Relaxed structures from a DFT study of the aqueous cleavage of the Si-H bond of Si(GeH3)3-H (a cluster model of SiGe) by HF; 3 further explicit waters

They can include metastable forms and fragments. Learned potentials proposed many of the starting structures.

The reactants' complex (1 F, 3 Ge, 17 H, 3 O and 1 Si atoms, singlet), relaxed in B3LYP-D4 in a continuum of water:
25
pbc="F F F"
Ge -0.303 0.746 -2.323
Si 0.867 0.877 -0.24
Ge 2.974 1.962 -0.551
Ge -0.449 2.074 1.357
H 1.101 -0.502 0.265
F 0.505 -3.383 0.946
O -2.474 -1.165 0.293
O -0.919 -1.57 2.537
O -0.82 -2.818 -0.995
H 0.148 -0.493 -3.129
H -0.033 2.001 -3.18
H -1.826 0.64 -2.101
H 2.751 3.395 -1.078
H 3.849 1.207 -1.575
H 3.761 2.056 0.774
H 0.011 1.762 2.798
H -1.942 1.699 1.24
H -0.322 3.595 1.13
H -0.368 -0.819 2.804
H -1.464 -2.145 -0.631
H -1.968 -1.179 1.142
H -0.304 -2.191 2.096
H -0.02 -3.155 0.098
H -2.454 -0.241 -0.001
H -0.301 -2.354 -1.672

The products' complex (1 F, 3 Ge, 17 H, 3 O and 1 Si atoms, singlet), relaxed in B3LYP-D4 in a continuum of water:
25
pbc="F F F"
Ge -1.809 1.081 0.104
Si 0.576 1.308 0.024
Ge 1.53 1.113 -2.168
Ge 1.761 0.097 1.72
H -0.618 2.422 3.266
F 0.835 2.911 0.412
O -1.051 -2.769 1.398
O 0.121 -1.393 -0.66
O -1.131 -1.505 -3.133
H -2.443 2.439 0.483
H -2.242 0.044 1.159
H -2.382 0.651 -1.26
H 2.505 2.288 -2.413
H 0.442 1.17 -3.261
H 2.313 -0.204 -2.336
H 2.551 1.077 2.617
H 0.796 -0.696 2.625
H 2.764 -0.898 1.1
H -0.709 -1.469 -2.243
H -2.019 -2.714 1.354
H -0.757 1.673 3.27
H -0.316 -1.903 0.067
H -0.815 -2.256 2.188
H -0.893 -0.657 -3.538
H 0.988 -1.812 -0.775

An intermediate (1 F, 3 Ge, 17 H, 3 O and 1 Si atoms, singlet), relaxed in B3LYP-D4 in a continuum of water:
25
pbc="F F F"
Ge 0.868 -1.3 -2.881
Si -0.946 -0.667 -1.214
Ge 0.052 -2.067 0.456
Ge -0.389 1.652 -1.442
H -1.977 -1.247 -2.12
F -2.356 -0.248 -0.039
O 0.119 0.709 3.067
O -2.003 1.333 1.979
O 2.083 0.973 1.452
H 1.064 -2.841 -3.1
H 0.641 -0.788 -4.345
H 2.33 -0.823 -2.582
H -0.122 -3.557 0.066
H 1.581 -1.834 0.547
H -0.513 -1.923 1.892
H 1.095 1.902 -1.062
H -0.506 2.099 -2.92
H -1.227 2.649 -0.603
H -0.807 0.991 2.574
H 0.053 -0.243 3.267
H 0.902 0.816 2.403
H -1.926 2.221 1.593
H -2.16 0.723 1.202
H 1.781 1.387 0.623
H 2.363 0.081 1.187
